Relaxed structures: Fm-3m K2O(110) on P-43m Cu3NbSe4(110)

3 cells of K2O(110) on 2 of Cu3NbSe4(110), with [1-1-2] along [1-10]; the film is strained by +2.5% and +2.5% in the plane and −1.8% along its normal. The learned potential PET-MAD placed the film on the substrate, for up to three pairs of terminations. DFT then relaxed up to 6 Å on each side of the interface, with the rest of the substrate held and the rest of the film rigid, and the same atoms of each slab alone.

The interface (36 Cu, 54 K, 12 Nb, 27 O and 48 Se atoms), relaxed in r2SCAN+rVV10:
177
Lattice="0 7.9511 0 -11.2445 0 0 0 0 56" pbc="T T F"
Se -6.949 0.237 6.566
Se -1.327 0.237 6.566
Cu -8.191 2.118 7.059
Cu -2.569 2.118 7.059
Se -9.848 5.998 8.537
Se -4.226 5.998 8.537
Nb -8.432 7.944 8.535
Nb -2.81 7.944 8.535
Cu -11.239 0.035 8.583
Cu -5.616 0.035 8.583
Se -9.861 2.058 8.674
Se -4.239 2.058 8.674
Cu -8.485 5.951 10.532
Cu -2.863 5.951 10.532
Se -7.037 7.911 10.549
Se -1.414 7.911 10.549
Cu -8.393 1.959 10.595
Cu -2.77 1.959 10.595
Se -7.019 3.978 10.551
Se -1.397 3.978 10.551
Se -9.848 1.975 12.547
Se -4.226 1.975 12.547
Nb -8.433 3.976 12.547
Cu -5.622 3.976 12.547
Nb -2.811 3.976 12.547
Cu 0 3.976 12.547
Se -9.848 5.976 12.547
Se -4.226 5.976 12.547
Se -7.019 0 14.522
Se -1.397 0 14.522
Cu -8.433 1.988 14.535
Cu -2.811 1.988 14.535
Se -7.019 3.976 14.547
Se -1.397 3.976 14.547
Cu -8.433 5.963 14.535
Cu -2.811 5.963 14.535
Nb -8.433 0 16.523
Cu -5.622 0 16.523
Nb -2.811 0 16.523
Cu 0 0 16.523
Se -9.848 2 16.523
Se -4.226 2 16.523
Se -9.848 5.951 16.523
Se -4.226 5.951 16.523
Se -7.019 0 18.523
Se -1.397 0 18.523
Cu -8.433 1.988 18.51
Cu -2.811 1.988 18.51
Se -7.019 3.976 18.498
Se -1.397 3.976 18.498
Cu -8.433 5.963 18.51
Cu -2.811 5.963 18.51
Se -9.848 1.975 20.498
Se -4.226 1.975 20.498
Nb -8.433 3.976 20.498
Cu -5.622 3.976 20.498
Nb -2.811 3.976 20.498
Cu 0 3.976 20.498
Se -9.848 5.976 20.498
Se -4.226 5.976 20.498
Se -7.019 0 22.473
Se -1.397 0 22.473
Cu -8.433 1.988 22.486
Cu -2.811 1.988 22.486
Se -7.019 3.976 22.498
Se -1.397 3.976 22.498
Cu -8.433 5.963 22.486
Cu -2.811 5.963 22.486
Nb -8.433 0 24.474
Cu -5.622 0 24.474
Nb -2.811 0 24.474
Cu 0 0 24.474
Se -9.848 2 24.474
Se -4.226 2 24.474
Se -9.848 5.951 24.474
Se -4.226 5.951 24.474
Cu -8.378 2.068 26.431
Se -1.508 3.937 26.424
Cu -8.419 5.989 26.389
Se -7.008 0.034 26.47
Se -1.422 0.01 26.486
Cu -2.922 1.959 26.494
Se -6.977 4.065 26.469
Cu -2.841 5.964 26.507
Se -10.046 6.022 28.186
Cu -0.046 3.93 28.325
Se -9.768 2.081 28.412
Nb -8.488 4.164 28.417
Se -4.361 2.035 28.47
Nb -2.84 3.919 28.497
Cu -5.659 4.158 28.526
Se -4.09 6.028 28.63
K -7.13 0.884 29.876
K -0.619 0.196 30.071
Cu -8.914 6.262 30.267
Se -1.345 3.776 30.424
Se -7.212 4.557 30.447
Cu -2.647 5.761 30.532
O -9.571 7.605 31.295
O -2.416 7.008 31.801
K -3.573 1.562 31.891
K -9.123 2.362 31.9
K -5.484 6.904 31.927
O -6.547 1.45 32.194
K -11.063 5.817 32.544
K -8.21 7.689 33.487
O -10.263 3.756 33.93
K -0.091 1.305 34.031
K -7.24 4.128 33.986
K -1.809 3.986 34.102
K -3.371 6.918 34.243
O -6.092 6.584 34.337
K -5.408 1.381 34.436
O -2.688 1.597 34.372
O -10.118 0.163 36.223
K -9.2 2.748 36.217
K -10.895 5.459 36.159
O -2.48 5.463 36.303
K -7.346 0.044 36.399
K -1.627 0.151 36.44
O -6.438 2.8 36.377
K -3.558 2.866 36.438
K -5.355 5.361 36.389
K -11.051 1.498 38.52
K -5.424 1.491 38.52
O -2.618 1.493 38.523
O -10.114 4.143 38.523
K -7.303 4.148 38.52
K -1.676 4.141 38.52
K -9.173 6.791 38.52
O -6.366 6.794 38.523
K -3.555 6.799 38.52
O -10.114 0.168 40.721
K -7.303 0.173 40.718
K -1.676 0.165 40.718
K -9.173 2.816 40.718
O -6.366 2.818 40.721
K -3.555 2.823 40.718
K -11.051 5.474 40.718
K -5.424 5.466 40.718
O -2.618 5.468 40.721
K -11.051 1.498 42.916
K -5.424 1.491 42.916
O -2.618 1.493 42.919
O -10.114 4.143 42.919
K -7.303 4.148 42.916
K -1.676 4.141 42.916
K -9.173 6.791 42.916
O -6.366 6.794 42.919
K -3.555 6.799 42.916
O -10.114 0.168 45.117
K -7.303 0.173 45.114
K -1.676 0.165 45.114
K -9.173 2.816 45.114
O -6.366 2.818 45.117
K -3.555 2.823 45.114
K -11.051 5.474 45.114
K -5.424 5.466 45.114
O -2.618 5.468 45.117
K -11.062 1.515 47.287
K -5.412 1.468 47.285
K -1.664 4.119 47.285
K -7.314 4.165 47.287
K -9.16 6.769 47.285
K -3.565 6.816 47.287
O -2.612 1.492 47.428
O -10.108 4.142 47.428
O -6.36 6.793 47.428
O -10.109 0.163 49.282
O -6.361 2.813 49.282
O -2.613 5.464 49.282
K -1.613 0.072 49.565
K -7.376 0.268 49.566
K -9.11 2.723 49.565
K -3.628 2.919 49.566
K -5.362 5.373 49.565
K -11.124 5.569 49.566

The strained slab of Fm-3m K2O(110) alone (54 K and 27 O atoms), relaxed in r2SCAN+rVV10:
81
Lattice="0 7.9511 0 -11.2445 0 0 0 0 30.72" pbc="T T F"
K -1.664 0.189 6.559
K -7.422 0.385 6.559
K -9.161 2.84 6.559
K -3.674 3.035 6.559
K -5.413 5.49 6.559
K -11.17 5.686 6.559
O -10.168 0.288 6.827
O -6.42 2.939 6.827
O -2.672 5.589 6.827
O -2.671 1.615 8.657
O -10.167 4.265 8.657
O -6.419 6.915 8.657
K -11.125 1.643 8.81
K -5.462 1.585 8.811
K -1.714 4.235 8.811
K -7.377 4.293 8.81
K -9.21 6.886 8.811
K -3.629 6.944 8.81
O -10.169 0.29 11.001
K -7.365 0.301 10.955
K -1.728 0.279 10.955
K -9.225 2.929 10.955
O -6.42 2.941 11.001
K -3.617 2.951 10.955
K -11.113 5.601 10.955
K -5.476 5.58 10.955
O -2.672 5.591 11.001
K -11.109 1.62 13.149
K -5.483 1.612 13.15
K -7.361 4.27 13.149
K -1.734 4.263 13.15
K -9.231 6.913 13.15
K -3.613 6.92 13.149
O -2.676 1.615 13.153
O -10.173 4.265 13.153
O -6.425 6.915 13.153
K -7.361 0.295 15.348
K -1.734 0.287 15.348
K -9.231 2.937 15.348
K -3.613 2.945 15.348
K -11.109 5.595 15.348
K -5.483 5.588 15.348
O -10.173 0.289 15.351
O -6.425 2.94 15.351
O -2.676 5.59 15.351
K -11.109 1.62 17.546
K -5.483 1.612 17.546
O -2.676 1.615 17.549
O -10.173 4.265 17.549
K -7.361 4.27 17.546
K -1.734 4.263 17.546
K -9.231 6.913 17.546
O -6.425 6.915 17.549
K -3.613 6.92 17.546
O -10.173 0.289 19.747
K -7.361 0.295 19.744
K -1.734 0.287 19.744
K -9.231 2.937 19.744
O -6.425 2.94 19.747
K -3.613 2.945 19.744
K -11.109 5.595 19.744
K -5.483 5.588 19.744
O -2.676 5.59 19.747
K -11.12 1.637 21.917
K -5.47 1.59 21.915
K -1.722 4.24 21.915
K -7.372 4.287 21.917
K -9.218 6.891 21.915
K -3.624 6.937 21.917
O -2.67 1.614 22.058
O -10.166 4.264 22.058
O -6.418 6.914 22.058
O -10.168 0.284 23.912
O -6.419 2.935 23.912
O -2.671 5.585 23.912
K -1.672 0.194 24.195
K -7.434 0.39 24.196
K -9.168 2.845 24.195
K -3.686 3.04 24.196
K -5.42 5.495 24.195
K -11.183 5.691 24.196
